Relaxed crystal structures

LiYF4 (I41/a), relaxed in PBE:
{"group": "I4_1/a", "origin": 2, "cell": {"a": 5.228, "c": 10.827}, "sites": [["Li", "4a", 0, 0.25, 0.125], ["Y", "4b", 0, 0.25, 0.625], ["F", "16f", 0.1656, 0.0324, 0.7944]]}

YF2 (Fm-3m), relaxed in PBE:
{"group": "Fm-3m", "cell": {"a": 5.604}, "sites": [["Y", "4a", 0, 0, 0], ["F", "8c", 0.25, 0.25, 0.25]]}

LiF3 (R-3m), relaxed in PBE:
{"group": "R-3m", "cell": {"a": 3.211, "c": 15.831}, "sites": [["Li", "3a", 0, 0, 0], ["F", "3b", 0, 0, 0.5], ["F", "6c", 0, 0, 0.3916]]}

LiF3 (I-4m2), relaxed in PBE:
{"group": "I-4m2", "cell": {"a": 3.976, "c": 6.192}, "sites": [["Li", "2a", 0, 0, 0], ["F", "2c", 0, 0.5, 0.25], ["F", "4f", 0, 0.5, 0.5307]]}

LiF3 (I-4m2), no spin, relaxed in PBE:
{"group": "I-4m2", "cell": {"a": 3.512, "c": 9.945}, "sites": [["Li", "2a", 0, 0, 0], ["F", "2c", 0, 0.5, 0.25], ["F", "4f", 0, 0.5, 0.4225]]}

YF5 (Cmmm), relaxed in PBE:
{"group": "Cmmm", "cell": {"a": 6.164, "b": 6.278, "c": 4.52}, "sites": [["Y", "2a", 0, 0, 0], ["F", "2d", 0, 0, 0.5], ["F", "4e", 0.25, 0.25, 0], ["F", "4h", 0.3828, 0, 0.5]]}

Li3F5 (P42/m), relaxed in PBE:
{"group": "P4_2/m", "cell": {"a": 5.502, "c": 5.573}, "sites": [["Li", "4j", 0.5038, 0.7403, 0], ["Li", "2e", 0, 0, 0.25], ["F", "4j", 0.2497, -0.0204, 0], ["F", "2f", 0.5, 0.5, 0.25], ["F", "4j", 0.0633, 0.6236, 0]]}

LiF (Pm-3n), no spin, relaxed in PBE:
{"group": "Pm-3n", "cell": {"a": 5.344}, "sites": [["Li", "6c", 0.25, 0, 0.5], ["F", "6d", 0.25, 0.5, 0]]}

Li4YF7 (F-43m), relaxed in PBE:
{"group": "F-43m", "cell": {"a": 8.743}, "sites": [["Y", "4a", 0, 0, 0], ["F", "24f", 0.2512, 0, 0], ["F", "4c", 0.25, 0.25, 0.25], ["Li", "16e", 0.3753, 0.3753, 0.3753]]}

LiF5 (R3m), relaxed in PBE:
{"group": "R3m", "cell": {"a": 3.204, "c": 29.977}, "sites": [["Li", "3a", 0, 0, 0.329], ["F", "3a", 0, 0, -0.0043], ["F", "3a", 0, 0, 0.0754], ["F", "3a", 0, 0, 0.1233], ["F", "3a", 0, 0, 0.9159], ["F", "3a", 0, 0, 0.868]]}

LiF3 (P6222), no spin, relaxed in PBE:
{"group": "P6_222", "cell": {"a": 5.157, "c": 8.105}, "sites": [["Li", "3c", 0.5, 0, 0], ["F", "3b", 0, 0, 0.5], ["F", "6j", 0.1929, 0.3858, 0.5]]}

YF (P-3m1), relaxed in PBE:
{"group": "P-3m1", "cell": {"a": 3.717, "c": 6.632}, "sites": [["Y", "2d", "1/3", "2/3", 0.2262], ["F", "2d", "1/3", "2/3", 0.6084]]}

LiY2F7 (P4/mbm), relaxed in PBE:
{"group": "P4/mbm", "cell": {"a": 8.71, "c": 4.379}, "sites": [["Li", "2a", 0, 0, 0], ["Y", "4g", 0.1758, 0.6758, 0], ["F", "2d", 0, 0.5, 0], ["F", "4h", 0.1832, 0.6832, 0.5], ["F", "8i", 0.0623, 0.2026, 0]]}
